Relaxed surfaces of ZrNb3Ga2Fe6 (P3m1)

Miller indices refer to the conventional cell with roughly a = 5.0 Å, c = 8.1 Å. A slab's termination, or an adsorbate's site, needn't be the most stable one. Unless it was free, the lattice is the bulk crystal's, which may come from another functional.

A (0001) slab (12 Fe, 4 Ga, 6 Nb and 2 Zr atoms, net moment 2 μB), relaxed in r2SCAN with the first 8 atoms held:
24
Lattice="4.9087 0 0 -2.4543 4.2511 0 0 0 29.8139" pbc="T T F"
Nb 2.454 1.417 13.021
Ga 0 0 13.61
Zr 0 2.834 14.152
Fe 1.266 0.731 15.662
Fe 3.643 0.731 15.662
Fe 2.454 2.79 15.662
Nb 0 2.834 17.214
Ga 0 0 17.685
Fe 1.24 0.716 7.551
Fe 3.669 0.716 7.551
Fe 2.454 2.82 7.551
Nb 0 2.834 8.991
Ga 0 0 9.567
Nb 2.454 1.417 9.998
Fe 0 1.458 11.557
Fe -1.191 3.522 11.557
Fe 1.191 3.522 11.557
Nb 2.454 1.417 18.159
Fe 0 1.445 19.726
Fe -1.203 3.529 19.726
Fe 1.203 3.529 19.726
Nb 2.454 1.417 21.11
Ga 0 0 21.93
Zr 0 2.834 22.15

A (0001) slab (24 Fe, 8 Ga, 12 Nb and 4 Zr atoms, net moment 1.6 μB), relaxed in r2SCAN with the first 22 atoms held:
48
Lattice="4.9087 0 0 0 8.5021 0 0 0 31.3247" pbc="T T F"
Nb 2.454 1.417 12.065
Nb 0 5.668 12.065
Fe 0 1.454 13.608
Fe 1.195 3.524 13.608
Fe 3.714 3.524 13.608
Fe 2.454 5.705 13.608
Fe 1.259 7.775 13.608
Fe 3.649 7.775 13.608
Nb 2.454 1.417 15.073
Nb 0 5.668 15.073
Ga 0 0 15.662
Ga 2.454 4.251 15.662
Zr 0 2.834 16.204
Zr 2.454 7.085 16.204
Fe 1.266 0.731 17.714
Fe 3.643 0.731 17.714
Fe 2.454 2.79 17.714
Fe 1.189 4.982 17.714
Fe 3.72 4.982 17.714
Fe 0 7.041 17.714
Nb 0 2.834 19.266
Nb 2.454 7.085 19.266
Ga 0 0 7.507
Zr 2.454 7.096 8.115
Zr 0 2.82 8.161
Fe 2.454 2.813 9.536
Fe 1.217 4.958 9.52
Fe 3.692 4.958 9.52
Fe 1.26 0.721 9.552
Fe 3.649 0.721 9.552
Fe 0 7.035 9.552
Nb 0 2.838 11.121
Nb 2.454 7.075 11.102
Ga 0 0.005 11.574
Ga 2.454 4.248 11.581
Ga 2.454 4.252 19.738
Ga 0 8.498 19.753
Nb 2.454 1.408 20.192
Nb 0 5.684 20.209
Fe 1.198 3.533 21.742
Fe 3.711 3.533 21.742
Fe 0 1.461 21.78
Fe 2.454 5.73 21.753
Fe 1.243 7.806 21.848
Fe 3.665 7.806 21.848
Nb 2.454 1.584 22.975
Nb 0 5.537 22.989
Ga 2.454 4.293 23.79

A (10-10) slab (18 Fe, 6 Ga, 9 Nb and 3 Zr atoms, net moment 0.1 μB), relaxed in r2SCAN with the first 12 atoms held:
36
Lattice="4.9087 0 0 0 8.1624 0 0 0 27.0261" pbc="T T F"
Fe 1.195 6.116 11.751
Fe 3.714 6.116 11.751
Zr 0 0.549 12.441
Nb 0 3.611 12.441
Fe 2.454 2.059 12.485
Fe 0 6.116 13.821
Nb 2.454 4.572 13.858
Nb 2.454 7.58 13.858
Fe 1.266 2.059 14.544
Fe 3.643 2.059 14.544
Ga 0 0.007 15.275
Ga 0 4.082 15.275
Fe 1.203 6.049 7.655
Fe 3.706 6.049 7.655
Zr 2.454 0.514 8.141
Fe 0 2.21 8.17
Nb 2.454 3.624 8.338
Nb 0 4.567 9.644
Fe 2.454 6.115 9.608
Nb 0 7.667 9.565
Fe 1.202 2.05 10.245
Fe 3.707 2.05 10.245
Ga 2.454 0.015 10.997
Ga 2.454 4.072 11.06
Fe 1.251 6.119 16.027
Fe 3.657 6.119 16.027
Zr 2.454 0.533 16.669
Fe 0 2.06 16.732
Nb 2.454 3.655 16.663
Nb 0 4.564 18.062
Fe 2.454 6.151 18.127
Nb 0 7.695 18.134
Fe 1.225 2.074 18.75
Fe 3.684 2.074 18.75
Ga 2.454 4.114 19.421
Ga 2.454 0.032 19.469

A (10-11) slab (18 Fe, 6 Ga, 9 Nb and 3 Zr atoms, net moment 1.1 μB), relaxed in r2SCAN with the first 12 atoms held:
36
Lattice="4.9087 0 0 2.4543 9.203 0 0 0 25.7592" pbc="T T F"
Nb 2.454 0.782 11.27
Zr 4.909 5.108 11.925
Fe 4.909 2.168 11.951
Ga 2.454 8.896 12.301
Nb 2.454 3.45 12.66
Fe 2.454 6.427 12.663
Nb 4.909 7.824 13.34
Fe 1.259 1.161 13.885
Fe 3.649 1.161 13.885
Ga 4.909 3.319 14.189
Fe 3.643 5.476 14.489
Fe 6.174 5.476 14.489
Nb 4.909 2.976 7.992
Fe 2.454 4.237 8.164
Zr 2.454 7.092 8.163
Ga 2.454 1.642 8.451
Fe 4.909 8.394 8.868
Nb 4.909 5.572 8.969
Nb 4.909 0.589 9.604
Fe 1.213 3.139 10.151
Fe 3.695 3.139 10.151
Ga 2.454 5.303 10.415
Fe 3.71 7.451 10.699
Fe 6.108 7.451 10.699
Nb 2.454 8.038 15.061
Fe 2.454 0.22 15.732
Zr 2.454 3.091 15.676
Ga 4.909 6.929 16.067
Fe 4.909 4.507 16.425
Nb 4.909 1.525 16.682
Nb 2.454 5.842 16.991
Fe 3.604 8.43 17.568
Fe 6.213 8.43 17.568
Ga 2.454 1.307 18.106
Fe 1.217 3.485 18.142
Fe 3.691 3.485 18.142

A (01-11) slab (18 Fe, 6 Ga, 9 Nb and 3 Zr atoms, net moment 0.4 μB), relaxed in r2SCAN with the first 12 atoms held:
36
Lattice="4.9087 0 0 -2.4543 9.203 0 0 0 25.6997" pbc="T T F"
Nb 0 0.793 11.27
Nb 0 5.821 11.847
Fe 0 8.68 11.914
Ga 2.454 1.97 12.255
Fe 2.454 4.465 12.603
Nb 2.454 7.328 12.66
Zr 0 3.105 13.262
Fe 1.195 0.484 13.848
Fe 3.714 0.484 13.848
Ga 0 7.548 14.143
Fe -1.266 5.416 14.429
Fe 1.266 5.416 14.429
Nb 0 7.741 7.861
Fe 2.454 6.548 8.136
Nb 2.454 3.95 8.266
Ga 2.454 9.175 8.345
Fe 0 2.508 8.739
Nb 0 5.28 9.004
Zr 2.454 1.157 9.439
Fe -1.205 7.723 10.088
Fe 1.205 7.723 10.088
Ga 2.454 5.603 10.435
Fe 1.198 3.432 10.649
Fe 3.711 3.432 10.649
Nb 2.454 2.82 15.059
Nb 2.454 7.797 15.605
Fe 0 1.424 15.663
Ga 0 3.971 16.037
Fe 0 6.419 16.342
Nb 2.454 0.105 16.529
Zr 2.454 5.087 17.106
Fe 1.294 2.398 17.482
Fe 3.614 2.398 17.482
Ga 0 0.36 18.017
Fe -1.212 7.458 18.058
Fe 1.212 7.458 18.058

A (01-12) slab (24 Fe, 8 Ga, 12 Nb and 4 Zr atoms, net moment 0.9 μB), relaxed in r2SCAN with the first 18 atoms held:
48
Lattice="4.9087 0 0 0 11.786 0 0 0 26.4881" pbc="T T F"
Nb 0 1.641 11.218
Fe 2.454 5.547 11.306
Ga 2.454 3.072 11.774
Ga 0 8.96 11.779
Fe 2.454 0.6 12.249
Zr 0 4.469 12.365
Fe 1.266 7.032 12.732
Fe 3.643 7.032 12.732
Nb 2.454 9.656 13.1
Nb 0 11.344 13.388
Fe 1.195 2.174 13.759
Fe 3.714 2.174 13.759
Nb 2.454 4.708 14.162
Fe 0 8.614 14.25
Ga 2.454 0.241 14.723
Ga 0 6.138 14.718
Fe 0 3.667 15.193
Zr 2.454 7.535 15.309
Nb 0 5.141 7.89
Fe 1.199 7.796 7.962
Fe 3.71 7.796 7.962
Fe 0 2.414 8.51
Nb 2.454 10.182 8.457
Ga 0 11.729 8.661
Ga 2.454 5.864 8.804
Fe 0 9.358 9.307
Zr 2.454 1.375 9.403
Fe 1.204 3.948 9.776
Fe 3.704 3.948 9.776
Nb 0 6.606 10.161
Nb 2.454 8.294 10.501
Fe 1.247 10.922 10.813
Fe 3.661 10.922 10.813
Fe 1.189 10.085 15.707
Fe 3.719 10.085 15.707
Nb 0 0.929 16.001
Nb 2.454 2.636 16.329
Fe 1.246 5.273 16.72
Fe 3.663 5.273 16.72
Nb 0 7.78 17.053
Fe 2.454 11.614 17.202
Ga 0 3.378 17.705
Ga 2.454 9.197 17.773
Fe 2.454 6.767 18.059
Zr 0 10.664 18.246
Fe 1.252 1.424 18.467
Fe 3.656 1.424 18.467
Nb 2.454 4.097 18.607

A (11-20) slab (30 Fe, 10 Ga, 15 Nb and 5 Zr atoms, net moment 0.1 μB), relaxed in r2SCAN:
60
Lattice="8.1624 0 0 0 8.5021 0 0 0 27.2076" pbc="T T F"
Fe 2.293 3.715 7.594
Fe 6 4.682 7.634
Ga 8.147 0.043 8.619
Fe 2.058 1.488 8.741
Zr 0.48 5.665 8.67
Ga 4.077 8.494 8.663
Nb 7.666 2.833 8.807
Fe 6.106 7.031 8.816
Nb 4.561 2.822 8.863
Nb 3.648 5.647 8.862
Fe 6.118 0.789 9.855
Fe 2.037 3.555 9.897
Fe 6.113 4.947 9.928
Fe 2.03 7.756 9.852
Zr 0.53 1.421 11.139
Nb 3.626 1.42 11.131
Fe 2.048 5.73 11.135
Nb 4.557 7.079 11.148
Nb 7.607 7.078 11.095
Fe 6.119 2.794 11.177
Ga 4.072 4.245 11.212
Ga 0.004 4.271 11.154
Fe 6.11 0.707 12.327
Fe 2.059 7.784 12.323
Fe 2.039 3.528 12.427
Fe 6.119 4.984 12.425
Ga 0.001 0.001 13.604
Ga 4.079 0.003 13.604
Fe 2.054 1.464 13.604
Nb 4.549 2.817 13.604
Nb 7.576 2.83 13.604
Zr 0.532 5.687 13.604
Nb 3.615 5.687 13.604
Fe 6.113 7.052 13.604
Fe 2.039 3.528 14.78
Fe 6.119 4.984 14.782
Fe 6.11 0.707 14.88
Fe 2.059 7.784 14.885
Fe 6.119 2.794 16.031
Ga 4.072 4.245 15.995
Zr 0.53 1.421 16.069
Nb 3.626 1.42 16.077
Ga 0.004 4.271 16.053
Fe 2.048 5.73 16.073
Nb 4.557 7.079 16.06
Nb 7.607 7.078 16.113
Fe 2.037 3.555 17.311
Fe 6.113 4.947 17.28
Fe 6.118 0.789 17.353
Fe 2.03 7.756 17.356
Nb 4.561 2.822 18.345
Nb 3.648 5.647 18.346
Nb 7.666 2.833 18.401
Fe 6.106 7.031 18.391
Fe 2.058 1.488 18.467
Zr 0.48 5.665 18.537
Ga 4.077 8.494 18.545
Ga 8.147 0.043 18.589
Fe 2.293 3.715 19.614
Fe 6 4.682 19.574

A (10-12) slab (24 Fe, 8 Ga, 12 Nb and 4 Zr atoms, net moment 0.7 μB), relaxed in r2SCAN with the first 19 atoms held:
48
Lattice="4.9087 0 0 0 11.786 0 0 0 26.3479" pbc="T T F"
Fe 0 6.025 10.971
Ga 2.454 2.591 11.422
Ga 0 8.48 11.418
Fe 0 10.937 11.878
Nb 2.454 7.131 12.059
Fe 1.189 4.539 12.397
Fe 3.72 4.539 12.397
Zr 0 1.944 12.794
Nb 2.454 0.139 12.96
Fe 1.259 9.364 13.388
Fe 3.649 9.364 13.388
Nb 0 6.775 13.734
Fe 2.454 2.958 13.915
Ga 2.454 5.413 14.362
Ga 0 11.311 14.366
Fe 2.454 7.87 14.822
Nb 0 4.065 15.003
Fe 1.266 1.473 15.341
Fe 3.643 1.473 15.341
Fe 1.222 3.645 7.649
Fe 3.687 3.645 7.649
Fe 2.454 9.093 8.141
Nb 0 1.175 8.217
Ga 0 5.751 8.358
Ga 2.454 11.523 8.381
Fe 2.454 2.16 8.977
Nb 0 10.147 9.149
Fe 1.243 7.619 9.484
Fe 3.666 7.619 9.484
Zr 2.454 5.073 9.691
Nb 0 3.333 10.116
Fe 1.204 0.624 10.477
Fe 3.704 0.624 10.477
Nb 2.454 9.838 10.781
Zr 2.454 10.58 15.668
Nb 0 8.836 15.979
Fe 1.185 6.296 16.305
Fe 3.724 6.296 16.305
Nb 2.454 3.704 16.624
Fe 0 11.752 16.859
Ga 0 2.37 17.423
Ga 2.454 8.153 17.411
Nb 2.454 0.899 17.698
Fe 0 4.761 17.775
Fe 1.195 10.165 18.141
Fe 3.714 10.165 18.141
Nb 2.454 5.635 18.511
Zr 0 7.492 18.653

A (10-13) slab (30 Fe, 10 Ga, 15 Nb and 5 Zr atoms, net moment 2 μB), relaxed in r2SCAN with the first 20 atoms held:
60
Lattice="4.9087 0 0 2.4543 15.1416 0 0 0 26.2336" pbc="T T F"
Nb 2.454 12.314 11.075
Fe 2.454 0.941 11.636
Ga 4.909 4.404 11.859
Fe 2.454 7.86 12.083
Nb 4.909 11.639 12.648
Fe 3.649 14.245 12.812
Fe 6.168 14.245 12.812
Nb 4.909 1.699 12.89
Ga 2.454 10.181 12.999
Zr 2.454 3.502 13.078
Fe 1.266 6.126 13.193
Fe 3.643 6.126 13.193
Nb 4.909 8.734 13.366
Fe 2.454 12.502 13.928
Ga 2.454 0.824 14.15
Fe 4.909 4.279 14.375
Nb 2.454 8.058 14.94
Fe 3.714 10.665 15.104
Fe 6.104 10.665 15.104
Nb 4.909 13.26 15.182
Fe 2.454 14.999 7.618
Ga 4.909 2.197 8.304
Zr 2.454 10.861 8.333
Nb 2.454 3.652 8.409
Fe 1.219 6.243 8.379
Fe 3.69 6.243 8.379
Nb 4.909 9.114 8.654
Fe 3.656 13.287 8.667
Fe 6.162 13.287 8.667
Nb 2.454 0.651 8.799
Fe 4.909 4.45 9.354
Ga 2.454 8.125 9.446
Fe 4.909 11.451 9.652
Nb 4.909 0.095 10.363
Fe 1.249 2.654 10.533
Fe 3.66 2.654 10.533
Nb 2.454 5.337 10.67
Zr 4.909 7.097 10.758
Ga 4.909 13.734 10.751
Fe 3.709 9.759 10.904
Fe 6.108 9.759 10.904
Ga 4.909 6.607 15.268
Zr 2.454 15.018 15.284
Fe 1.202 2.574 15.487
Fe 3.707 2.574 15.487
Nb 2.454 5.161 15.681
Fe 4.909 8.931 16.176
Ga 2.454 12.273 16.531
Fe 2.454 0.794 16.671
Nb 4.909 4.581 17.209
Fe 1.234 7.135 17.354
Fe 3.675 7.135 17.354
Nb 2.454 9.479 17.454
Nb 4.909 1.595 17.639
Zr 4.909 11.403 17.632
Fe 3.714 14.131 17.609
Fe 6.103 14.131 17.609
Ga 2.454 3.059 17.72
Fe 2.454 5.416 18.375
Ga 4.909 8.832 18.718

A (01-13) slab (30 Fe, 10 Ga, 15 Nb and 5 Zr atoms, net moment 1.5 μB), relaxed in r2SCAN with the first 18 atoms held:
60
Lattice="4.9087 0 0 -2.4543 15.1416 0 0 0 26.2529" pbc="T T F"
Fe 1.189 4.075 11.101
Fe 3.72 4.075 11.101
Zr 2.454 1.489 11.24
Fe 2.454 12.814 11.878
Ga 0 9.361 12.083
Fe 2.454 5.921 12.283
Nb 0 2.073 12.956
Fe -1.195 14.651 13.054
Fe 1.195 14.651 13.054
Ga 2.454 3.584 13.223
Nb 2.454 10.301 13.244
Nb 0 12.013 13.198
Fe 1.266 7.656 13.393
Fe 3.643 7.656 13.393
Zr 0 5.07 13.532
Fe 2.454 1.252 14.17
Ga 2.454 12.942 14.375
Fe 0 9.502 14.574
Ga 0 2.41 7.503
Fe 0 13.93 7.894
Ga 0 11.503 8.493
Fe -1.195 7.486 8.58
Fe 1.195 7.486 8.58
Nb 2.454 9.944 8.622
Nb 2.454 3.045 8.705
Fe 1.233 0.594 8.817
Fe 3.676 0.594 8.817
Nb 0 4.799 8.765
Zr 2.454 13.061 8.912
Fe 0 9.28 9.583
Ga 2.454 5.698 9.696
Fe 0 2.343 10.032
Nb 0 13.624 10.577
Fe -1.25 11.097 10.753
Fe 1.25 11.097 10.753
Nb 0 6.716 10.944
Ga 2.454 15.123 10.93
Nb 2.454 8.416 10.968
Nb 2.454 5.64 15.222
Fe 1.19 3.11 15.308
Fe 3.719 3.11 15.308
Nb 0 0.479 15.503
Ga 0 7.154 15.48
Nb 0 13.881 15.512
Fe -1.19 11.228 15.723
Fe 1.19 11.228 15.723
Zr 2.454 8.655 15.829
Fe 0 4.847 16.525
Ga 2.454 1.521 16.752
Fe 2.454 13.016 16.895
Nb 0 9.161 17.503
Nb 0 2.449 17.578
Fe 1.249 6.641 17.586
Fe 3.66 6.641 17.586
Nb 2.454 4.178 17.654
Fe -1.243 14.835 17.808
Fe 1.243 14.835 17.808
Ga 2.454 10.723 17.928
Zr 0 12.263 18.093
Fe 2.454 8.364 18.638

A (11-22) slab (30 Fe, 10 Ga, 15 Nb and 5 Zr atoms, net moment 0.6 μB), relaxed in r2SCAN with the first 22 atoms held:
60
Lattice="8.5021 0 0 0 9.5247 0 0 0 24.7507" pbc="T T F"
Fe 7.775 3.36 10.627
Fe 4.982 8.147 10.635
Ga 0 0.968 10.659
Fe 3.524 3.327 10.682
Ga 4.251 5.736 10.662
Fe 0.731 8.107 10.701
Nb 5.668 1.388 10.911
Zr 7.085 6.2 10.941
Fe 1.454 2.711 11.707
Fe 2.79 7.495 11.719
Nb 5.668 3.966 12.461
Nb 7.085 8.824 12.519
Fe 3.524 2.095 12.731
Fe 0.731 6.882 12.738
Fe 7.775 2.062 12.786
Ga 0 4.471 12.765
Fe 4.982 6.843 12.804
Ga 4.251 9.228 12.762
Nb 1.417 0.123 13.014
Zr 2.834 4.935 13.044
Fe 5.705 1.446 13.81
Fe 7.041 6.23 13.823
Fe 2.728 0.547 7.685
Fe 1.426 5.06 7.718
Ga 8.439 7.015 8.425
Nb 7.069 1.892 8.535
Ga 4.308 2.276 8.457
Fe 3.578 4.651 8.547
Nb 5.674 6.661 8.483
Fe 0.653 9.438 8.527
Fe 7.767 4.578 8.601
Fe 4.937 9.39 8.604
Zr 2.79 7.464 8.741
Nb 1.469 2.634 8.86
Fe 5.707 3.99 9.58
Fe 7.024 8.763 9.554
Nb 1.427 5.27 10.345
Nb 2.84 0.581 10.41
Nb 1.404 2.715 14.626
Nb 2.841 7.571 14.622
Ga 0.025 8.004 14.805
Fe 3.502 0.794 14.883
Fe 7.775 0.84 14.862
Ga 4.211 3.195 14.865
Fe 0.727 5.58 14.926
Fe 4.973 5.604 14.883
Nb 5.674 8.355 15.086
Zr 7.069 3.657 15.154
Fe 1.453 0.189 15.996
Fe 2.793 4.942 16.025
Nb 5.638 1.433 16.522
Nb 7.105 6.38 16.543
Fe 0.639 4.349 16.916
Fe 3.688 9.099 16.867
Fe 5.047 4.219 17.002
Nb 1.499 7.123 16.961
Fe 7.698 8.974 16.967
Ga 8.433 1.915 17.096
Ga 4.31 6.704 17.074
Zr 2.819 2.315 17.219
